Relaxed surfaces of Ni7PtSi8 (P-1)

Miller indices refer to the conventional cell with roughly a = 7.8 Å, b = 7.8 Å, c = 8.4 Å, alpha = 115.2°, beta = 115.1°, gamma = 94.7°. A slab's termination, or an adsorbate's site, needn't be the most stable one. Unless it was free, the lattice is the bulk crystal's, which may come from another functional.

A (-112) slab with Si4 beyond the crystal's formula (Ni56Pt8Si68), relaxed in r2SCAN:
132
Lattice="10.3531 0 0 5.1566 13.1648 0 0 0 30.7182" pbc="T T F"
Si 10.819 13.065 8.67
Si 3.902 1.256 9.528
Si 6.856 1.273 10.135
Si 11.171 4.549 10.092
Si 11.234 11.258 10.132
Si 1.642 1.352 10.219
Si 5.978 4.719 10.173
Si 6.891 7.931 10.235
Si 11.972 8.058 10.17
Si 6.108 11.295 10.276
Ni 5.084 2.697 10.933
Pt 2.574 5.974 10.859
Ni 5.208 9.296 10.903
Ni 10.303 9.28 10.941
Ni 10.378 2.656 11.032
Pt 7.718 3.294 11.048
Ni 7.744 5.991 11.033
Ni 7.778 12.597 11.044
Ni 12.884 12.52 11.101
Ni 5.167 0.067 11.215
Ni 5.245 6.624 11.232
Ni 10.372 6.63 11.164
Ni 7.684 9.896 11.198
Ni 12.82 9.941 11.166
Ni 0.092 0.013 11.278
Ni 2.523 3.29 11.255
Si 3.565 8.032 11.786
Si 9.435 11.199 11.826
Si 8.701 1.272 11.949
Si 9.463 4.688 11.919
Si 8.71 7.944 11.934
Si 14.56 11.204 11.866
Si 4.232 4.632 11.977
Si 3.5 1.4 12.081
Si 6.059 9.622 12.929
Si 11.235 9.724 12.949
Si 6.116 3.118 12.976
Si 11.32 3.118 13.005
Si 11.884 6.284 12.965
Si 6.777 6.42 12.998
Si 11.943 13.006 13.029
Si 6.768 13.092 13.008
Ni 7.791 4.467 13.716
Ni 12.947 11.068 13.73
Ni 5.139 1.172 13.753
Ni 10.266 1.184 13.763
Ni 2.617 4.418 13.827
Ni 5.13 7.72 13.786
Ni 10.284 7.702 13.779
Pt 7.767 11.03 13.762
Pt 12.915 8.298 14.019
Ni 5.134 11.645 13.996
Ni 7.701 1.728 14.063
Ni 2.537 1.763 14.147
Ni 5.186 5.02 14.089
Ni 10.354 5.003 14.107
Ni 7.724 8.286 14.086
Ni 10.387 11.592 14.065
Si 9.384 3.066 14.816
Si 8.682 6.344 14.836
Si 4.233 3.063 14.888
Si 3.507 6.277 14.922
Si 9.456 9.588 14.872
Si 4.26 9.725 14.865
Si 13.843 12.944 14.88
Si 8.784 13 14.855
Si 0.852 1.515 15.846
Si 6.801 4.826 15.797
Si 6.075 8.039 15.83
Si 11.974 11.324 15.838
Si 6.047 1.378 15.853
Si 11.978 4.759 15.882
Si 11.277 8.036 15.902
Si 6.681 11.267 15.863
Ni 2.583 2.816 16.632
Ni 5.121 6.083 16.629
Ni 10.306 6.1 16.611
Ni 7.771 9.339 16.572
Pt 7.745 2.804 16.699
Ni 12.96 9.374 16.655
Ni 10.33 12.622 16.722
Ni 5.077 12.675 16.653
Ni 5.178 3.383 16.932
Ni 10.377 3.401 16.939
Ni 7.69 6.684 16.892
Ni 7.713 0.034 16.988
Pt 2.54 0.072 16.956
Ni 12.87 6.635 17.002
Ni 5.169 9.93 16.965
Ni 10.395 9.918 16.955
Si 3.531 4.683 17.72
Si 4.192 7.985 17.742
Si 9.341 7.984 17.713
Si 8.696 11.175 17.71
Si 13.874 11.261 17.689
Si 9.426 1.378 17.769
Si 4.248 1.48 17.789
Si 8.777 4.818 17.753
Si 6.808 9.702 18.637
Si 6.075 6.47 18.741
Si 1.598 3.159 18.784
Si 11.198 6.414 18.799
Si 11.959 9.83 18.769
Si 6.742 3.071 18.932
Si 6.029 13.068 18.892
Si 11.257 13.063 18.852
Ni 10.216 11.089 19.44
Ni 2.623 1.206 19.52
Ni 5.063 4.478 19.486
Ni 7.785 7.812 19.463
Ni 5.141 11.036 19.503
Ni 7.841 1.162 19.552
Ni 10.288 4.473 19.555
Ni 12.933 11.747 19.618
Ni 2.563 5.112 19.685
Pt 12.943 7.808 19.67
Ni 10.282 8.446 19.686
Ni 7.687 11.67 19.674
Ni 5.1 1.807 19.815
Ni 10.357 1.822 19.777
Ni 5.223 8.405 19.786
Pt 7.734 5.128 19.859
Si 9.356 12.972 20.442
Si 8.689 3.045 20.548
Si 3.417 3.171 20.483
Si 4.33 6.384 20.545
Si 8.665 9.751 20.499
Si 9.49 6.553 20.626
Si 13.804 9.829 20.583
Si 14.584 13.009 20.586
Si 6.406 9.847 21.19
Si 4.645 11.202 22.048

A (-112) slab with Si2 beyond the crystal's formula (Ni56Pt8Si66), relaxed in r2SCAN:
130
Lattice="10.3531 0 0 5.1566 13.1648 0 0 0 26.7415" pbc="T T F"
Si 3.904 1.51 7.569
Si 0.769 1.539 8.082
Si 5.991 8.009 8.109
Si 6.814 11.49 8.142
Si 6.149 1.547 8.198
Si 11.961 4.725 8.191
Si 11.136 8.167 8.178
Si 6.825 4.77 8.283
Si 12.001 11.409 8.284
Ni 2.557 2.817 8.894
Pt 7.753 9.409 8.898
Ni 7.772 2.83 9
Ni 5.178 6.114 9.018
Ni 10.321 6.115 9.037
Ni 12.894 9.464 9.031
Ni 5.157 12.727 8.998
Ni 10.312 12.756 8.953
Ni 2.542 0.236 9.084
Pt 12.892 6.77 9.092
Ni 7.685 0.18 9.201
Ni 10.41 3.448 9.249
Ni 5.201 10.096 9.167
Ni 5.2 3.435 9.26
Ni 7.669 6.71 9.289
Ni 10.406 10.061 9.293
Si 9.427 1.491 9.897
Si 3.52 4.739 9.936
Si 8.705 4.775 9.902
Si 4.271 8.169 9.927
Si 13.874 11.401 9.932
Si 8.719 11.458 9.862
Si 9.407 8.038 9.982
Si 4.204 1.503 10.057
Si 0.947 0.036 10.951
Si 1.633 3.245 10.968
Si 6.776 3.353 10.962
Si 6.103 6.577 10.997
Si 11.329 6.581 11.013
Si 6.695 9.762 10.983
Si 11.968 9.868 11.029
Si 11.238 13.05 10.962
Ni 10.325 4.631 11.697
Ni 2.627 1.32 11.8
Pt 7.782 1.314 11.776
Ni 5.1 4.608 11.766
Ni 7.774 7.872 11.822
Ni 12.988 7.921 11.772
Ni 5.101 11.198 11.772
Ni 10.321 11.161 11.86
Ni 7.72 5.218 12.018
Ni 5.182 1.916 12.09
Ni 10.41 1.891 12.097
Ni 2.553 5.16 12.061
Ni 5.181 8.463 12.104
Ni 10.372 8.468 12.09
Pt 7.739 11.741 12.079
Ni 12.907 11.736 12.124
Si 8.782 3.322 12.813
Si 4.246 6.504 12.822
Si 9.395 6.505 12.839
Si 3.512 3.218 12.872
Si 8.692 9.705 12.928
Si 13.888 9.81 12.863
Si 14.615 13.061 12.905
Si 9.452 13.152 12.951
Si 11.221 4.867 13.79
Si 6.058 4.957 13.836
Si 11.982 8.313 13.814
Si 6.735 1.532 13.929
Si 1.651 1.635 13.87
Si 6.785 8.208 13.878
Si 6.074 11.514 13.92
Si 11.278 11.513 13.903
Ni 5.106 2.962 14.645
Ni 7.766 6.282 14.618
Ni 5.139 9.555 14.638
Ni 10.335 2.938 14.651
Pt 2.581 6.277 14.662
Ni 10.301 9.55 14.652
Ni 12.953 12.801 14.723
Ni 7.768 12.859 14.68
Ni 2.536 3.533 14.941
Ni 10.352 6.857 14.881
Ni 12.899 10.146 14.92
Ni 5.192 0.222 15.044
Ni 10.417 0.245 14.976
Pt 7.735 3.54 14.965
Ni 5.219 6.821 14.97
Ni 7.685 10.097 14.97
Si 8.706 8.151 15.712
Si 9.344 11.437 15.728
Si 14.57 11.442 15.744
Si 8.741 1.501 15.78
Si 3.53 1.608 15.773
Si 4.216 4.817 15.791
Si 9.435 4.969 15.779
Si 3.625 8.256 15.758
Si 11.313 3.351 16.685
Si 1.643 0.115 16.806
Si 6.811 0.079 16.84
Si 6.09 3.362 16.844
Si 6.799 6.617 16.809
Si 6.049 9.849 16.814
Si 11.266 9.98 16.759
Si 11.954 6.56 16.879
Ni 10.267 7.957 17.449
Ni 5.107 1.405 17.493
Ni 10.317 1.419 17.481
Ni 7.832 4.673 17.54
Ni 13.004 11.308 17.452
Ni 5.12 7.922 17.575
Pt 7.782 11.248 17.649
Ni 7.744 2.023 17.741
Ni 2.621 4.618 17.657
Ni 5.163 5.292 17.744
Ni 7.779 8.554 17.71
Ni 5.142 11.904 17.724
Ni 10.352 11.903 17.705
Ni 2.606 2.037 17.847
Ni 10.361 5.262 17.789
Pt 12.92 8.609 17.843
Si 8.692 0.083 18.458
Si 9.368 3.306 18.544
Si 8.672 6.609 18.457
Si 3.555 0.129 18.55
Si 3.506 6.528 18.599
Si 9.537 9.851 18.563
Si 4.329 10.009 18.633
Si 4.395 3.315 18.66
Si 11.612 3.344 19.173

A (-112) slab with Si6 beyond the crystal's formula (Ni56Pt8Si70), relaxed in r2SCAN:
134
Lattice="10.3531 0 0 5.1566 13.1648 0 0 0 30.6678" pbc="T T F"
Si 5.816 13.096 8.694
Si 9.142 1.222 9.488
Si 8.997 8.005 9.555
Si 12.19 8.137 9.938
Si 6.818 1.315 10.08
Si 11.166 4.652 10.071
Si 6.754 8.007 10.147
Si 6.095 11.246 10.118
Si 1.719 1.429 10.161
Si 6.028 4.768 10.153
Si 11.301 11.32 10.193
Ni 10.368 9.323 10.819
Ni 10.311 2.721 10.878
Pt 2.578 6.02 10.863
Ni 5.147 9.33 10.885
Ni 5.181 2.698 10.951
Ni 7.765 6.094 10.957
Ni 10.337 6.709 11.031
Ni 7.728 12.581 10.998
Ni 12.962 12.606 11.018
Pt 7.741 3.375 11.118
Ni 5.272 0.063 11.201
Ni 10.374 0.079 11.18
Ni 2.501 3.296 11.179
Ni 5.247 6.658 11.214
Ni 7.712 9.912 11.152
Ni 12.855 9.97 11.191
Si 3.556 8.041 11.842
Si 9.418 11.263 11.782
Si 3.541 1.367 11.859
Si 4.251 4.621 11.883
Si 9.462 4.788 11.923
Si 14.602 11.227 11.859
Si 8.709 8.005 12.031
Si 8.677 1.35 12.054
Si 11.274 3.139 12.921
Si 11.849 6.336 12.924
Si 6.052 9.618 12.914
Si 11.24 9.737 12.901
Si 6.77 13.089 12.938
Si 6.141 3.136 12.974
Si 6.792 6.415 12.968
Si 11.95 13.001 12.987
Ni 5.129 1.198 13.683
Ni 10.291 1.158 13.723
Ni 2.604 4.441 13.72
Pt 7.769 11.037 13.718
Ni 12.951 11.068 13.727
Ni 7.802 4.477 13.756
Ni 5.145 7.715 13.789
Ni 10.266 7.734 13.771
Ni 2.542 1.785 13.98
Ni 5.194 5.017 14.033
Pt 12.907 8.304 14.029
Ni 5.156 11.627 14.01
Ni 10.371 11.616 14.034
Ni 7.704 1.72 14.105
Ni 10.351 5.024 14.091
Ni 7.709 8.3 14.112
Si 4.21 3.08 14.812
Si 9.422 3.052 14.785
Si 8.745 13.042 14.795
Si 3.521 6.266 14.867
Si 8.67 6.355 14.865
Si 9.427 9.621 14.878
Si 4.285 9.708 14.872
Si 13.861 12.925 14.868
Si 6.023 1.394 15.796
Si 0.881 1.482 15.79
Si 11.991 4.747 15.803
Si 6.786 4.836 15.8
Si 11.957 11.342 15.8
Si 6.098 8.022 15.856
Si 11.238 8.05 15.882
Si 6.719 11.226 15.873
Ni 2.599 2.802 16.556
Pt 7.754 2.798 16.639
Ni 5.114 6.085 16.635
Ni 10.31 6.078 16.577
Ni 12.957 9.382 16.562
Ni 5.093 12.651 16.634
Ni 7.765 9.317 16.688
Ni 10.309 12.64 16.658
Ni 7.71 0.034 16.941
Pt 2.539 0.065 16.95
Ni 5.163 3.387 16.879
Ni 10.395 3.368 16.897
Ni 12.859 6.626 16.912
Ni 7.704 6.662 16.947
Ni 10.369 9.944 16.944
Ni 5.178 9.904 16.985
Si 3.515 4.688 17.7
Si 8.812 4.766 17.744
Si 4.166 7.966 17.693
Si 9.387 7.963 17.747
Si 8.694 11.179 17.73
Si 13.867 11.266 17.681
Si 9.42 1.365 17.767
Si 4.256 1.485 17.754
Si 1.598 3.097 18.637
Si 11.984 9.752 18.614
Si 11.199 6.315 18.745
Si 6.751 3.061 18.826
Si 6.056 6.481 18.785
Si 6.767 9.735 18.809
Si 11.215 13.04 18.809
Si 6.046 13.004 18.886
Ni 7.806 1.133 19.476
Ni 2.596 1.19 19.515
Ni 5.06 4.445 19.453
Pt 12.92 7.727 19.55
Ni 7.807 7.806 19.489
Ni 5.035 11.039 19.466
Ni 10.287 11.023 19.487
Ni 10.323 4.394 19.637
Ni 2.543 5.009 19.71
Ni 5.127 8.404 19.717
Ni 7.737 11.686 19.669
Ni 12.856 11.661 19.65
Ni 5.161 1.773 19.782
Ni 10.292 1.78 19.849
Pt 7.73 5.083 19.805
Ni 10.349 8.381 19.79
Si 3.553 3.095 20.52
Si 4.279 6.335 20.515
Si 8.589 9.673 20.507
Si 14.516 12.947 20.474
Si 9.369 13.022 20.55
Si 9.495 6.45 20.596
Si 13.843 9.787 20.588
Si 8.47 2.965 20.73
Si 1.311 3.098 21.113
Si 11.519 9.881 21.18
Si 9.648 11.171 21.973

A (-112) slab with Pt16Si16 beyond the crystal's formula (Ni42Pt22Si64), relaxed in r2SCAN:
128
Lattice="10.3531 0 0 5.1566 13.1648 0 0 0 24.9243" pbc="T T F"
Si 6.973 3.243 7.037
Si 5.935 6.541 7.031
Si 6.829 9.736 7.008
Si 1.841 3.28 7.056
Si 11.111 6.569 7.08
Si 12.216 9.875 7.061
Si 11.122 13.096 7.054
Si 5.885 13.157 7.073
Pt 7.766 1.178 7.926
Pt 5.166 4.47 7.92
Pt 10.349 4.483 7.886
Pt 7.731 7.755 7.943
Pt 12.921 7.79 7.935
Pt 5.074 11.058 7.942
Pt 2.58 1.25 7.959
Pt 10.393 11.037 7.971
Ni 5.227 1.822 8.238
Pt 7.707 11.675 8.167
Ni 10.4 1.811 8.316
Ni 2.533 5.105 8.269
Ni 7.695 5.096 8.256
Ni 5.197 8.399 8.305
Ni 10.383 8.374 8.32
Ni 12.877 11.691 8.353
Si 8.695 3.159 8.938
Si 9.393 6.437 9.026
Si 4.26 6.459 8.975
Si 9.459 13.085 9.042
Si 3.522 3.179 9.061
Si 8.688 9.692 9.062
Si 13.838 9.739 9.089
Si 14.57 13.05 9.077
Si 6.696 1.432 10.033
Si 11.28 4.723 10.04
Si 1.591 1.534 10.106
Si 6.11 4.873 10.06
Si 6.759 8.119 10.086
Si 11.912 8.2 10.066
Si 6.144 11.411 10.086
Si 11.321 11.406 10.111
Ni 10.33 2.848 10.929
Ni 5.111 2.852 10.892
Pt 2.596 6.164 10.883
Ni 7.789 6.191 10.882
Ni 5.129 9.479 10.857
Ni 10.265 9.468 10.893
Ni 12.954 12.734 10.91
Ni 7.787 12.767 10.869
Pt 7.747 3.435 11.142
Ni 10.332 6.77 11.124
Ni 5.191 0.146 11.199
Ni 10.381 0.147 11.177
Ni 2.56 3.421 11.19
Ni 5.219 6.746 11.162
Ni 7.705 10.017 11.164
Ni 12.883 10.056 11.18
Si 3.518 1.483 11.949
Si 3.596 8.151 11.919
Si 9.4 11.362 11.906
Si 14.57 11.361 11.943
Si 8.697 1.403 12.006
Si 4.291 4.733 11.965
Si 9.47 4.84 11.972
Si 8.673 8.069 11.956
Si 6.793 13.158 12.919
Si 6.09 3.198 13.018
Si 11.273 3.199 12.981
Si 11.894 6.41 13.005
Si 6.818 6.491 12.968
Si 6.02 9.721 12.952
Si 11.2 9.827 12.96
Si 11.972 13.078 12.975
Ni 5.143 1.249 13.726
Ni 10.306 1.249 13.747
Ni 2.607 4.504 13.744
Ni 12.93 11.139 13.734
Ni 7.786 4.544 13.761
Ni 5.159 7.79 13.801
Ni 10.272 7.815 13.763
Pt 7.744 11.126 13.782
Ni 2.536 1.827 14.014
Ni 5.226 5.092 14.031
Ni 7.701 8.369 14.042
Pt 12.894 8.397 14.041
Ni 5.161 11.713 13.995
Ni 10.379 11.708 14.032
Ni 7.704 1.793 14.055
Ni 10.361 5.081 14.067
Si 9.346 3.149 14.838
Si 4.169 3.155 14.813
Si 8.731 6.441 14.838
Si 13.899 13.027 14.819
Si 3.579 6.36 14.859
Si 9.38 9.687 14.864
Si 4.21 9.837 14.884
Si 8.794 13.128 14.892
Si 0.92 1.511 15.848
Si 12.006 4.822 15.835
Si 6.032 1.475 15.882
Si 6.803 4.869 15.862
Si 6.098 8.124 15.899
Si 11.23 8.102 15.949
Si 11.969 11.382 15.863
Si 6.796 11.401 15.987
Ni 2.613 2.87 16.571
Ni 5.108 6.187 16.604
Ni 10.294 6.161 16.62
Ni 5.091 12.749 16.608
Ni 7.795 9.464 16.668
Ni 12.958 9.456 16.656
Ni 10.264 12.739 16.687
Pt 7.783 2.886 16.757
Pt 7.753 0.146 16.965
Pt 2.568 0.218 16.998
Pt 5.097 3.524 16.954
Pt 10.417 3.503 16.982
Pt 7.759 6.805 16.981
Pt 12.922 6.77 16.989
Pt 5.142 10.078 17.038
Pt 10.324 10.091 17.005
Si 4.38 7.992 17.845
Si 9.605 1.403 17.852
Si 4.368 1.464 17.87
Si 3.274 4.685 17.864
Si 8.662 4.824 17.917
Si 9.556 8.02 17.893
Si 8.517 11.318 17.888
Si 13.65 11.28 17.868

A (-112) slab with Si10 beyond the crystal's formula (Ni56Pt8Si74), relaxed in r2SCAN:
138
Lattice="10.3531 0 0 5.1566 13.1648 0 0 0 26.7728" pbc="T T F"
Si 4.126 7.402 7.069
Si 4.053 0.556 7.317
Si 3.936 2.951 7.404
Si 3.912 9.715 7.393
Si 9.107 6.491 7.498
Si 6.849 9.695 7.944
Si 6.879 3.243 7.954
Si 5.882 13.144 8.101
Si 1.684 3.231 8.208
Si 5.977 6.452 8.167
Si 11.325 6.504 8.242
Si 12.006 9.775 8.198
Si 11.219 12.926 8.179
Pt 7.777 1.218 8.892
Ni 5.162 4.423 8.924
Ni 10.331 4.557 8.91
Ni 7.728 7.779 8.851
Ni 13.017 7.773 8.871
Ni 5.106 11.062 8.869
Ni 2.571 1.232 8.978
Ni 7.721 5.169 8.99
Pt 7.711 11.723 8.981
Ni 10.365 10.997 9.103
Ni 10.445 1.861 9.232
Ni 5.175 8.416 9.201
Ni 10.38 8.378 9.192
Ni 5.131 1.843 9.252
Ni 2.503 5.146 9.271
Ni 12.861 11.685 9.293
Si 8.734 3.241 9.856
Si 4.267 6.389 9.946
Si 8.639 9.677 9.919
Si 3.486 3.196 10.045
Si 9.362 6.452 10.022
Si 13.849 9.761 10.018
Si 9.431 13.02 10.013
Si 14.604 12.999 9.989
Si 6.122 4.877 10.933
Si 6.809 8.147 10.938
Si 11.953 8.228 10.928
Si 6.144 11.444 10.926
Si 6.742 1.488 10.996
Si 1.603 1.578 11.018
Si 11.21 4.803 10.972
Si 11.314 11.452 11.055
Ni 5.134 9.495 11.684
Ni 10.261 9.508 11.721
Ni 5.104 2.885 11.774
Ni 10.328 2.896 11.846
Pt 2.598 6.185 11.809
Ni 7.784 6.22 11.774
Ni 7.778 12.794 11.774
Ni 12.977 12.755 11.81
Ni 5.192 0.184 12.136
Ni 10.387 0.16 12.107
Pt 7.757 3.468 12.092
Ni 5.243 6.745 12.09
Ni 10.335 6.817 12.08
Ni 7.696 10.03 12.07
Ni 12.891 10.064 12.127
Ni 2.536 3.455 12.163
Si 9.387 11.379 12.837
Si 8.714 1.423 12.934
Si 3.51 1.509 12.899
Si 4.292 4.751 12.942
Si 8.668 8.104 12.895
Si 3.632 8.162 12.85
Si 14.589 11.363 12.862
Si 9.459 4.889 12.973
Si 6.032 9.671 13.8
Si 11.199 9.809 13.831
Si 6.777 13.137 13.838
Si 6.103 3.181 13.936
Si 11.254 3.198 13.911
Si 11.858 6.399 13.923
Si 6.822 6.456 13.878
Si 11.981 13.052 13.874
Ni 5.142 1.211 14.636
Ni 2.599 4.496 14.646
Ni 12.954 11.106 14.609
Ni 10.3 1.235 14.666
Ni 7.794 4.531 14.703
Ni 5.156 7.743 14.693
Ni 10.247 7.815 14.683
Pt 7.733 11.093 14.681
Ni 5.163 11.665 14.927
Ni 2.514 1.806 14.963
Ni 7.713 1.766 14.999
Ni 7.706 8.341 14.998
Pt 12.892 8.375 14.964
Ni 10.386 11.676 14.998
Ni 5.229 5.052 15.052
Ni 10.356 5.065 15.089
Si 4.176 3.109 15.718
Si 9.347 3.116 15.846
Si 3.537 6.332 15.845
Si 8.682 6.414 15.835
Si 9.369 9.684 15.84
Si 4.28 9.757 15.801
Si 13.887 12.982 15.755
Si 8.748 13.072 15.777
Si 12.004 11.364 16.727
Si 6.059 1.54 16.76
Si 0.886 1.561 16.784
Si 11.995 4.8 16.754
Si 6.128 8.108 16.751
Si 11.224 8.172 16.827
Si 6.851 4.883 16.854
Si 6.756 11.319 16.916
Ni 2.629 2.875 17.48
Ni 12.987 9.414 17.502
Ni 5.045 12.699 17.541
Ni 10.359 12.717 17.521
Ni 10.316 6.145 17.572
Ni 5.11 6.182 17.58
Ni 5.125 3.563 17.67
Ni 7.762 0.164 17.795
Pt 7.779 2.838 17.791
Ni 7.77 9.391 17.783
Ni 10.328 10.137 17.849
Pt 2.557 0.177 17.881
Ni 10.385 3.499 17.904
Ni 7.762 6.782 17.922
Ni 12.827 6.788 17.902
Ni 5.159 10.003 17.863
Si 4.165 8.056 18.531
Si 4.272 1.634 18.593
Si 3.485 4.785 18.574
Si 9.513 8.109 18.606
Si 13.806 11.329 18.564
Si 9.608 1.416 18.672
Si 8.641 4.866 18.829
Si 8.612 11.317 18.819
Si 6.383 8.07 19.275
Si 11.579 4.845 19.38
Si 11.554 11.61 19.369
Si 6.281 0.84 19.455
Si 11.365 7.158 19.704

A (-112) slab with Si14 beyond the crystal's formula (Ni56Pt8Si78), relaxed in r2SCAN:
142
Lattice="10.3531 0 0 5.1566 13.1648 0 0 0 30.7182" pbc="T T F"
Si 5.205 0.441 8.876
Si 3.594 9.127 8.989
Si 3.519 2.117 9.107
Si 9.214 5.619 9.053
Si 3.874 4.442 9.197
Si 9.069 7.978 9.253
Si 14.139 11.424 9.375
Si 12.054 8.153 10.015
Si 11.08 11.509 9.972
Si 6.92 1.372 10.052
Si 11.063 4.621 10.136
Si 6.054 11.424 10.14
Si 1.587 1.425 10.193
Si 5.982 4.832 10.158
Si 6.859 8.105 10.162
Pt 2.572 5.99 10.699
Ni 10.291 9.399 10.716
Ni 7.769 6.109 10.848
Ni 5.126 9.378 10.771
Ni 5.035 2.745 10.918
Pt 7.693 3.39 11.037
Ni 7.707 12.645 11.042
Ni 12.919 12.617 10.95
Ni 10.353 2.721 11.102
Ni 10.298 6.745 11.073
Ni 12.898 10.029 11.133
Ni 2.54 3.364 11.237
Ni 7.638 10.023 11.168
Ni 10.396 0.12 11.288
Ni 5.208 0.155 11.295
Ni 5.273 6.716 11.264
Si 3.556 8.046 11.815
Si 9.42 11.285 11.824
Si 3.456 1.404 12.02
Si 8.669 1.368 11.989
Si 4.258 4.718 12.011
Si 9.42 4.771 11.999
Si 8.685 8.117 11.955
Si 14.591 11.32 11.996
Si 11.218 9.742 12.841
Si 11.887 6.314 12.888
Si 6.026 9.663 12.885
Si 6.115 3.144 12.969
Si 11.319 3.141 13.05
Si 6.824 6.451 12.969
Si 11.978 13.034 12.998
Si 6.73 13.111 13.014
Ni 5.13 1.205 13.724
Ni 7.791 4.491 13.743
Ni 10.264 7.726 13.679
Pt 7.752 11.055 13.745
Ni 12.935 11.072 13.692
Ni 10.263 1.223 13.796
Ni 2.628 4.457 13.758
Ni 5.14 7.741 13.76
Pt 12.898 8.307 13.997
Ni 10.386 11.608 14.025
Ni 7.706 1.752 14.099
Ni 5.21 5.042 14.093
Ni 10.355 5.045 14.113
Ni 7.712 8.316 14.075
Ni 5.135 11.663 14.103
Ni 2.542 1.776 14.153
Si 9.46 9.601 14.839
Si 8.776 13.016 14.838
Si 4.232 3.087 14.89
Si 9.401 3.103 14.873
Si 3.513 6.293 14.901
Si 8.676 6.379 14.877
Si 4.263 9.701 14.888
Si 13.83 12.957 14.912
Si 6.045 1.401 15.83
Si 11.985 4.724 15.841
Si 6.794 4.81 15.817
Si 6.075 8.016 15.828
Si 11.26 7.999 15.845
Si 11.987 11.31 15.806
Si 0.848 1.502 15.879
Si 6.688 11.251 15.88
Ni 2.596 2.787 16.643
Ni 5.097 6.06 16.625
Ni 10.306 6.058 16.606
Ni 7.765 9.326 16.565
Ni 12.955 9.351 16.619
Ni 10.329 12.605 16.615
Pt 7.763 2.795 16.721
Ni 5.079 12.659 16.693
Ni 10.398 9.879 16.923
Pt 2.555 0.047 16.973
Ni 7.725 0.031 17.026
Ni 5.168 3.361 16.958
Ni 10.396 3.377 17.039
Ni 7.679 6.645 16.96
Ni 12.87 6.612 16.975
Ni 5.177 9.897 16.994
Si 3.483 4.651 17.749
Si 4.192 7.959 17.749
Si 9.341 7.961 17.668
Si 8.734 11.156 17.704
Si 13.84 11.233 17.72
Si 4.281 1.44 17.834
Si 8.774 4.788 17.83
Si 9.442 1.36 17.877
Si 11.24 6.331 18.719
Si 6.05 6.385 18.707
Si 6.851 9.699 18.698
Si 11.992 9.734 18.729
Si 11.226 12.947 18.722
Si 1.623 2.986 18.764
Si 6.752 3.056 18.904
Si 6.044 12.982 18.894
Ni 5.1 10.947 19.423
Ni 10.265 10.982 19.43
Ni 5.035 4.387 19.454
Ni 7.767 7.738 19.481
Ni 2.67 1.079 19.55
Ni 7.763 1.073 19.585
Ni 10.363 4.358 19.645
Ni 10.308 8.381 19.617
Pt 12.967 7.712 19.681
Ni 7.757 11.622 19.676
Ni 5.273 8.358 19.8
Ni 12.898 11.651 19.768
Ni 5.181 1.725 19.947
Ni 2.539 4.994 19.87
Ni 10.369 1.704 20.003
Pt 7.735 5.112 20.019
Si 8.721 9.677 20.525
Si 3.449 2.998 20.557
Si 4.325 6.27 20.56
Si 9.597 6.481 20.582
Si 9.41 12.844 20.579
Si 8.607 2.949 20.704
Si 13.74 9.731 20.666
Si 14.738 12.759 20.746
Si 11.679 12.843 21.343
Si 1.239 3.125 21.465
Si 6.433 6.66 21.521
Si 6.789 8.986 21.611
Si 6.714 1.975 21.729
Si 11.447 5.483 21.665
Si 5.103 10.662 21.842
